Relaxed surfaces of CoCuO2 (R-3m)

Miller indices refer to the conventional cell with roughly a = 2.8 Å, c = 16.9 Å. A slab's termination, or an adsorbate's site, needn't be the most stable one. Unless it was free, the lattice is the bulk crystal's, which may come from another functional.

A (01-12) slab (4 Co, 4 Cu and 8 O atoms), relaxed in r2SCAN:
16
Lattice="2.8324 0 0 0 5.8587 0 0 0 22.2332" pbc="T T F"
O 0 0.53 7.161
Co 1.416 5.304 7.646
Cu 0 2.261 7.689
O 0 4.062 8.063
O 1.416 5.651 9.455
Cu 1.416 1.583 9.899
Co 0 4.493 9.934
O 1.416 3.337 10.449
O 0 4.957 11.784
Cu 0 0.853 12.334
Co 1.416 3.801 12.299
O 0 2.643 12.778
O 1.416 4.232 14.17
Cu 1.416 0.174 14.544
Co 0 2.99 14.588
O 1.416 1.906 15.072

A (01-12) slab with CO added as an adsorbate (1 C, 8 Co, 8 Cu and 17 O atoms), relaxed in r2SCAN with the first 16 atoms held:
34
Lattice="5.6647 0 0 0 5.8587 0 0 0 22.2332" pbc="T T F"
O 0 0.53 5.911
O 2.832 0.53 5.911
Cu 0 2.261 6.439
Cu 2.832 2.261 6.439
Co 1.416 5.304 6.396
Co 4.249 5.304 6.396
O 0 4.062 6.813
O 2.832 4.062 6.813
O 1.416 5.651 8.205
O 4.249 5.651 8.205
Cu 1.416 1.583 8.649
Cu 4.249 1.583 8.649
Co 0 4.493 8.684
Co 2.832 4.493 8.684
O 1.416 3.337 9.199
O 4.249 3.337 9.199
O 0 4.964 10.531
O 2.832 4.964 10.527
Co 1.41 3.806 11.048
Co 4.255 3.806 11.048
Cu 0 0.877 11.051
Cu 2.832 0.866 11.063
O 2.833 2.656 11.518
O 0 2.645 11.577
O 1.423 4.265 12.903
O 4.242 4.265 12.903
Cu 1.406 0.211 13.259
Cu 4.259 0.211 13.259
Co 2.833 3.014 13.318
Co 0 3.088 13.465
O 1.455 1.921 13.834
O 4.211 1.921 13.834
C 0.001 3.532 15.183
O 0.002 3.752 16.295

A (01-12) slab (8 Co, 8 Cu and 16 O atoms), relaxed in HSE06+D4 with the first 16 atoms held:
32
Lattice="5.6647 0 0 0 5.8587 0 0 0 22.2332" pbc="T T F"
O 0 0.53 5.911
O 2.832 0.53 5.911
Cu 0 2.261 6.439
Cu 2.832 2.261 6.439
Co 1.416 5.304 6.396
Co 4.249 5.304 6.396
O 0 4.062 6.813
O 2.832 4.062 6.813
O 1.416 5.651 8.205
O 4.249 5.651 8.205
Cu 1.416 1.583 8.649
Cu 4.249 1.583 8.649
Co 0 4.493 8.684
Co 2.832 4.493 8.684
O 1.416 3.337 9.199
O 4.249 3.337 9.199
O 0 4.941 10.517
O 2.832 4.941 10.517
Cu 0 0.849 11.042
Cu 2.832 0.849 11.042
Co 1.416 3.796 11.024
Co 4.249 3.796 11.024
O 0 2.643 11.496
O 2.832 2.643 11.496
O 1.416 4.195 12.887
O 4.249 4.195 12.887
Cu 1.416 0.133 13.313
Cu 4.249 0.133 13.313
Co 0 2.967 13.287
Co 2.832 2.967 13.287
O 1.416 1.893 13.772
O 4.249 1.893 13.772

A (01-12) slab with CO added as an adsorbate (1 C, 8 Co, 8 Cu and 17 O atoms), relaxed in HSE06+D4 with the first 16 atoms held:
34
Lattice="5.6647 0 0 0 5.8587 0 0 0 22.2332" pbc="T T F"
O 0 0.53 5.911
O 2.832 0.53 5.911
Cu 0 2.261 6.439
Cu 2.832 2.261 6.439
Co 1.416 5.304 6.396
Co 4.249 5.304 6.396
O 0 4.062 6.813
O 2.832 4.062 6.813
O 1.416 5.651 8.205
O 4.249 5.651 8.205
Cu 1.416 1.583 8.649
Cu 4.249 1.583 8.649
Co 0 4.493 8.684
Co 2.832 4.493 8.684
O 1.416 3.337 9.199
O 4.249 3.337 9.199
O 0 4.947 10.517
O 2.832 4.945 10.514
Cu 0 0.87 11.012
Cu 2.832 0.858 11.021
Co 1.41 3.798 11.026
Co 4.255 3.798 11.026
O 0 2.644 11.529
O 2.832 2.65 11.491
O 1.421 4.222 12.879
O 4.244 4.222 12.879
Cu 1.417 0.163 13.291
Cu 4.248 0.163 13.291
Co 2.832 2.986 13.274
Co 0 3.047 13.386
O 1.448 1.908 13.79
O 4.217 1.908 13.79
C 0 3.429 15.173
O 0 3.568 16.287
